Relaxed point defects in ThAl12 (I4/mmm)

Each is one defect in a periodic cell, named by the atoms that it adds and removes. Nearby atoms may have rearranged, and its site needn't be the most stable one. Unless it was free, the lattice is the bulk crystal's, which may come from another functional.

One Al vacancy (Al47Th4), relaxed in r2SCAN:
51
Lattice="9.1975 0 -5.3444 0 -9.1975 -5.3444 -9.1975 0 -5.3444" pbc="T T T"
Al -2.005 -9.194 -13.365
Al 2.028 -9.13 -13.438
Al 0.068 -7.17 -13.438
Al 2.354 -6.843 -12.145
Al -2.299 -6.898 -12.025
Al -3.272 -9.194 -10.704
Al 3.248 -9.18 -10.725
Al 5.905 -9.196 -10.68
Al 4.595 -6.605 -10.677
Al 0.017 -5.949 -10.725
Al -2.594 -4.602 -10.685
Al 2.593 -4.602 -10.677
Al 0.002 -3.293 -10.68
Al -5.951 -9.188 -10.643
Al -4.666 -6.626 -10.612
Al -2.291 -6.891 -9.363
Al 2.299 -6.898 -9.353
Al -2.299 -2.299 -9.353
Al 6.889 -6.905 -9.343
Al 2.293 -2.308 -9.343
Al -4.608 -7.845 -8.063
Al -7.845 -4.608 -8.063
Al -2.033 -9.194 -8.028
Al 2.006 -9.194 -8.029
Al 4.582 -7.847 -7.981
Al 0.003 -7.191 -8.029
Al -1.306 -4.6 -8.025
Al 1.351 -4.616 -7.981
Th 4.605 -4.593 -8.011
Al 7.871 -4.602 -8.002
Th -4.547 -4.547 -7.977
Al 0.003 -2.005 -8.02
Al -4.6 -1.306 -8.025
Al 4.596 -1.327 -8.002
Al -2.299 -6.898 -6.681
Al -6.898 -2.299 -6.681
Al -2.297 -2.297 -6.681
Al 2.299 -2.299 -6.681
Al 6.896 -2.302 -6.681
Al 2.245 -6.953 -6.561
Al 0.003 -3.272 -5.359
Th 9.146 -0.051 -5.384
Al 0.009 -5.951 -5.298
Al 2.571 -4.666 -5.267
Al -2.566 -4.602 -5.333
Al -4.602 -2.566 -5.333
Al 4.595 -2.594 -5.341
Th -0.006 -0.006 -5.35
Al -2.299 -2.299 -4.008
Al 2.306 -2.291 -4.018
Al 0.003 -2.033 -2.684
